Relaxed structures: R-3m NaYS2(10-14) on Fd-3m Si(110)

2 cells of NaYS2(10-14) on 3 of Si(110), with [1-210] along [1-10]; the film is strained by +1.9% and −3.0% in the plane and +0.3% along its normal. The learned potential PET-MAD placed the film on the substrate, for up to three pairs of terminations. DFT then relaxed up to 6 Å on each side of the interface, with the rest of the substrate held and the rest of the film rigid, and the same atoms of each slab alone.

The interface (6 H, 14 Na, 28 S, 72 Si and 14 Y atoms), relaxed in r2SCAN+rVV10:
134
Lattice="3.8403 0 0 0 16.293 0 0 0 56" pbc="T T F"
H 0.008 2.223 6.878
H 1.932 4.58 6.878
H 0.008 7.654 6.878
H 1.932 10.011 6.878
H 0.008 13.085 6.878
H 1.932 15.443 6.878
Si 1.927 0.02 8.093
Si 0.008 1.355 8.094
Si 1.927 5.451 8.093
Si 0.008 6.786 8.094
Si 1.927 10.882 8.093
Si 0.008 12.217 8.094
Si 0.006 2.723 9.994
Si 1.927 4.077 9.992
Si 0.006 8.154 9.994
Si 1.927 9.508 9.992
Si 0.006 13.585 9.994
Si 1.927 14.939 9.992
Si 1.922 0.004 11.908
Si 0.004 1.359 11.906
Si 1.922 5.435 11.908
Si 0.004 6.79 11.906
Si 1.922 10.866 11.908
Si 0.004 12.221 11.906
Si 0 2.716 13.821
Si 1.92 4.073 13.821
Si 0 8.146 13.821
Si 1.92 9.504 13.821
Si 0 13.578 13.821
Si 1.92 14.935 13.821
Si 1.92 0 15.741
Si 0 1.358 15.741
Si 1.92 5.431 15.741
Si 0 6.789 15.741
Si 1.92 10.862 15.741
Si 0 12.22 15.741
Si 0 2.716 17.661
Si 1.92 4.073 17.661
Si 0 8.146 17.661
Si 1.92 9.504 17.661
Si 0 13.578 17.661
Si 1.92 14.935 17.661
Si 1.92 0 19.581
Si 0 1.358 19.581
Si 1.92 5.431 19.581
Si 0 6.789 19.581
Si 1.92 10.862 19.581
Si 0 12.22 19.581
Si 0 2.716 21.501
Si 1.92 4.073 21.501
Si 0 8.146 21.501
Si 1.92 9.504 21.501
Si 0 13.578 21.501
Si 1.92 14.935 21.501
Si 1.92 0 23.421
Si 0 1.358 23.421
Si 1.92 5.431 23.421
Si 0 6.789 23.421
Si 1.92 10.862 23.421
Si 0 12.22 23.421
Si 3.832 2.731 25.329
Si 1.92 9.486 25.322
Si 1.913 14.936 25.341
Si 1.922 4.089 25.371
Si 0.009 8.128 25.353
Si 3.832 13.573 25.372
Si 1.862 0.044 27.21
Si 3.812 1.396 27.244
Si 1.887 10.875 27.237
Si 0.084 6.771 27.27
Si 3.789 12.213 27.326
Si 2.002 5.406 27.354
Si 1.982 9.152 28.753
Si 3.529 13.715 29.13
Si 2.082 3.901 29.191
Si 1.65 15.099 29.161
Si 0.131 2.554 29.259
Si 0.074 7.995 29.317
S 3.2 12.776 31.202
S 2.355 4.796 31.28
Na 0.674 10.456 31.821
Y 0.504 6.633 31.9
Na 1.185 2.224 31.989
Y 1.186 14.699 31.951
S 3.098 0.224 32.282
S 2.47 8.501 32.274
S 0.728 6.405 34.69
S 0.997 14.508 34.752
Y 2.897 0.175 34.923
Y 2.674 8.361 34.921
S 0.95 2.144 34.991
Na 2.748 4.288 34.958
S 0.781 10.313 34.997
Na 2.824 12.431 35.007
S 2.786 0.267 37.676
Y 0.865 2.192 37.744
Na 0.865 6.265 37.745
S 2.786 8.414 37.676
Y 0.865 10.339 37.744
Na 0.865 14.412 37.745
S 2.784 4.12 37.815
S 2.784 12.266 37.815
S 0.866 2.266 40.497
S 0.866 10.413 40.497
Na 2.785 0.118 40.566
Y 2.785 4.191 40.565
S 0.864 6.118 40.635
Na 2.785 8.264 40.566
Y 2.785 12.337 40.565
S 0.864 14.265 40.635
S 2.786 4.265 43.317
S 2.786 12.412 43.317
Na 0.865 2.117 43.386
Y 0.865 6.19 43.385
Na 0.865 10.263 43.386
Y 0.865 14.336 43.385
S 2.784 8.117 43.456
S 2.784 16.264 43.456
S 0.865 6.247 46.133
S 0.865 14.393 46.133
Y 2.785 0.013 46.221
S 0.864 1.968 46.219
Na 2.784 4.123 46.231
Y 2.785 8.159 46.221
S 0.864 10.115 46.219
Na 2.784 12.269 46.231
Y 0.866 2.129 48.865
Y 0.866 10.275 48.865
S 2.787 0.167 48.956
Na 0.869 6.071 49.031
S 2.787 8.314 48.956
Na 0.869 14.217 49.031
S 2.787 3.937 49.151
S 2.787 12.083 49.151

The strained slab of R-3m NaYS2(10-14) alone (14 Na, 28 S and 14 Y atoms), relaxed in r2SCAN+rVV10:
56
Lattice="3.8403 0 0 0 16.293 0 0 0 30.24" pbc="T T F"
S 2.779 4.457 6.538
S 2.78 12.6 6.536
S 2.778 0.081 6.727
Na 0.858 2.335 6.657
S 2.777 8.226 6.728
Na 0.866 10.481 6.651
Y 0.857 6.269 6.822
Y 0.858 14.415 6.823
Y 2.776 0.238 9.461
Na 2.776 4.274 9.453
S 0.856 6.43 9.467
Y 2.776 8.385 9.461
Na 2.778 12.419 9.455
S 0.857 14.576 9.468
S 0.856 2.15 9.551
S 0.856 10.297 9.551
S 2.777 0.284 12.23
S 2.777 8.43 12.23
Y 0.856 2.208 12.298
Na 0.856 6.282 12.299
Y 0.856 10.355 12.298
Na 0.856 14.428 12.299
S 2.775 4.136 12.368
S 2.775 12.282 12.368
Na 2.776 0.134 15.119
S 0.857 2.282 15.05
Y 2.776 4.207 15.118
Na 2.776 8.281 15.119
S 0.857 10.429 15.05
Y 2.776 12.354 15.118
S 0.855 6.135 15.189
S 0.855 14.281 15.189
Na 0.856 2.133 17.939
S 2.777 4.281 17.871
Y 0.856 6.206 17.938
Na 0.856 10.279 17.939
S 2.777 12.428 17.871
Y 0.856 14.353 17.938
S 2.775 8.133 18.009
S 2.775 16.28 18.009
S 0.856 6.263 20.686
S 0.856 14.409 20.686
Y 2.777 0.029 20.774
S 0.856 1.984 20.772
Na 2.775 4.139 20.784
Y 2.777 8.175 20.774
S 0.856 10.131 20.772
Na 2.775 12.286 20.784
Y 0.857 2.145 23.418
Y 0.857 10.292 23.418
S 2.778 0.183 23.509
S 2.778 8.33 23.509
Na 0.86 6.087 23.584
Na 0.86 14.233 23.584
S 2.779 3.953 23.705
S 2.779 12.099 23.705
